Relaxed structures: BaPd2AsSb

Shear strain was applied to BaPd2AsSb between [001] and [110]. The strain is the decrease of the right angle between them, in hundredths of a radian. Indices refer to the conventional cell of the ordered crystal (I4/mmm). Only the atoms relaxed in the strained cells.

BaPd2AsSb (I4/mmm), relaxed in PBEsol (VASP):
{"group": "I4/mmm", "cell": {"a": 4.593, "c": 21.043}, "sites": [["As", "4d", 0, 0.5, 0.25], ["Ba", "4e", 0, 0, 0.1301], ["Pd", "4c", 0, 0.5, 0], ["Pd", "4e", 0, 0, 0.3001], ["Sb", "4e", 0, 0, 0.4288]]}

BaPd2AsSb (I4/mmm), +2.25% shear strain between [001] and [110], relaxed in r2SCAN (VASP):
{"group": "C2/m", "cell": {"a": 6.599, "b": 6.599, "c": 11.029, "beta": 106.11}, "sites": [["As", "4h", 0, 0.2494, 0.5], ["Ba", "4i", 0.1302, 0, 0.2604], ["Pd", "4e", 0.25, 0.25, 0], ["Pd", "4i", 0.2034, 0.5, 0.4035], ["Sb", "4i", 0.07, 0.5, 0.1409]]}

BaPd2AsSb (I4/mmm), +2.25% shear strain between [001] and [110], relaxed in PBEsol (VASP):
{"group": "C2/m", "cell": {"a": 6.496, "b": 6.496, "c": 10.942, "beta": 105.97}, "sites": [["As", "4h", 0, 0.249, 0.5], ["Ba", "4i", 0.1299, 0, 0.2601], ["Pd", "4e", 0.25, 0.25, 0], ["Pd", "4i", 0.2013, 0.5, 0.3997], ["Sb", "4i", 0.0705, 0.5, 0.1424]]}

BaPd2AsSb (I4/mmm), +4.5% shear strain between [001] and [110], relaxed in r2SCAN (VASP):
{"group": "C2/m", "cell": {"a": 6.6, "b": 6.599, "c": 10.96, "beta": 104.93}, "sites": [["As", "4h", 0, 0.2488, 0.5], ["Ba", "4i", 0.13, 0, 0.2602], ["Pd", "4e", 0.25, 0.25, 0], ["Pd", "4i", 0.2052, 0.5, 0.4036], ["Sb", "4i", 0.0697, 0.5, 0.1409]]}

BaPd2AsSb (I4/mmm), +4.5% shear strain between [001] and [110], relaxed in PBEsol (VASP):
{"group": "C2/m", "cell": {"a": 6.497, "b": 6.496, "c": 10.874, "beta": 104.79}, "sites": [["As", "4h", 0, 0.248, 0.5], ["Ba", "4i", 0.1296, 0, 0.2598], ["Pd", "4e", 0.25, 0.25, 0], ["Pd", "4i", 0.2026, 0.5, 0.3997], ["Sb", "4i", 0.0699, 0.5, 0.1425]]}

BaPd2AsSb (I4/mmm), +6.75% shear strain between [001] and [110], relaxed in r2SCAN (VASP):
{"group": "C2/m", "cell": {"a": 6.602, "b": 6.599, "c": 10.891, "beta": 103.74}, "sites": [["As", "4h", 0, 0.2481, 0.5], ["Ba", "4i", 0.1296, 0, 0.2598], ["Pd", "4e", 0.25, 0.25, 0], ["Pd", "4i", 0.2069, 0.5, 0.4037], ["Sb", "4i", 0.0695, 0.5, 0.1411]]}

BaPd2AsSb (I4/mmm), +6.75% shear strain between [001] and [110], relaxed in PBEsol (VASP):
{"group": "C2/m", "cell": {"a": 6.5, "b": 6.496, "c": 10.806, "beta": 103.59}, "sites": [["As", "4h", 0, 0.2468, 0.5], ["Ba", "4i", 0.1289, 0, 0.2593], ["Pd", "4e", 0.25, 0.25, 0], ["Pd", "4i", 0.2038, 0.5, 0.3998], ["Sb", "4i", 0.0692, 0.5, 0.1427]]}
